Relaxed structures: MoSeS on phosphorene

In the stack, the two sheets are strained by up to about 3% to share a cell.

The stack (Mo10P24S10Se10), relaxed in r2SCAN+rVV10:
54
Lattice="5.6236 0 0 0.0935 16.1026 0 0 0 22.6828" pbc="T T F"
P 5.288 0.246 7.002
P 5.038 2.435 6.993
P 1.556 2.932 6.997
P 1.303 5.119 6.994
P 3.444 5.614 7.001
P 3.193 7.802 7.002
P 5.335 8.301 6.998
P 5.084 10.489 6.998
P 1.602 10.984 7
P 1.35 13.171 6.998
P 3.492 13.668 6.989
P 3.24 15.855 7
P 2.476 0.247 9.09
P 2.227 2.441 9.085
P 4.376 2.924 9.078
P 4.112 5.117 9.088
P 0.632 5.617 9.078
P 0.375 7.806 9.084
P 2.528 8.295 9.09
P 2.274 10.486 9.087
P 4.418 10.987 9.085
P 4.154 13.177 9.072
P 0.68 13.662 9.087
P 0.424 15.856 9.092
S 4.064 0.169 12.46
S 1.254 1.775 12.463
S 4.076 3.395 12.469
S 1.281 4.998 12.467
S 4.096 6.613 12.46
S 1.299 8.222 12.468
S 4.113 9.826 12.463
S 1.311 11.445 12.461
S 4.139 13.05 12.472
S 1.331 14.665 12.465
Mo 0.308 0.171 13.991
Mo 3.128 1.78 13.987
Mo 0.327 3.391 13.989
Mo 3.149 5.004 13.991
Mo 0.345 6.611 13.988
Mo 3.168 8.222 13.991
Mo 0.363 9.834 13.987
Mo 3.184 11.441 13.988
Mo 0.385 13.054 13.992
Mo 3.205 14.665 13.989
Se 4.06 0.17 15.685
Se 1.258 1.78 15.685
Se 4.079 3.389 15.685
Se 1.276 5 15.685
Se 4.099 6.611 15.686
Se 1.294 8.221 15.685
Se 4.116 9.832 15.685
Se 1.314 11.44 15.685
Se 4.135 13.051 15.685
Se 1.333 14.662 15.686
